Relaxed crystal structures

GaAl3P4 (P-43m), relaxed in r2SCAN:
{"group": "P-43m", "cell": {"a": 5.474}, "sites": [["Ga", "1a", 0, 0, 0], ["Al", "3c", 0, 0.5, 0.5], ["P", "4e", 0.2502, 0.2502, 0.2502]]}

Al2PN (P-3m1), relaxed in r2SCAN:
{"group": "P-3m1", "cell": {"a": 3.726, "c": 10.48}, "sites": [["N", "2d", "1/3", "2/3", 0.0888], ["Al", "2d", "1/3", "2/3", 0.9075], ["Al", "2d", "1/3", "2/3", 0.2706], ["P", "2d", "1/3", "2/3", 0.6635]]}

Al2PN (I-42d), relaxed in r2SCAN:
{"group": "I-42d", "cell": {"a": 4.943, "c": 9.59}, "sites": [["Al", "8d", 0.1806, 0.25, 0.125], ["N", "4a", 0, 0, 0], ["P", "4b", 0, 0, 0.5]]}

CuAl3P2Se2 (P-4m2), relaxed in r2SCAN:
{"group": "P-4m2", "cell": {"a": 3.891, "c": 11.126}, "sites": [["Cu", "1a", 0, 0, 0], ["Al", "1d", 0, 0, 0.5], ["Al", "2f", 0.5, 0.5, 0.2558], ["P", "2g", 0, 0.5, 0.3773], ["Se", "2g", 0, 0.5, 0.8731]]}

Cu2Al2TeSe3 (C2), relaxed in r2SCAN:
{"group": "C2", "cell": {"a": 12.59, "b": 5.707, "c": 5.71, "beta": 116.33}, "sites": [["Cu", "4c", 0.1308, 0, 0.8678], ["Al", "4c", 0.1294, 0.5241, 0.3908], ["Te", "2a", 0, 0.2559, 0], ["Se", "2b", 0, 0.7636, 0.5], ["Se", "4c", 0.25, 0.2647, 0.746]]}
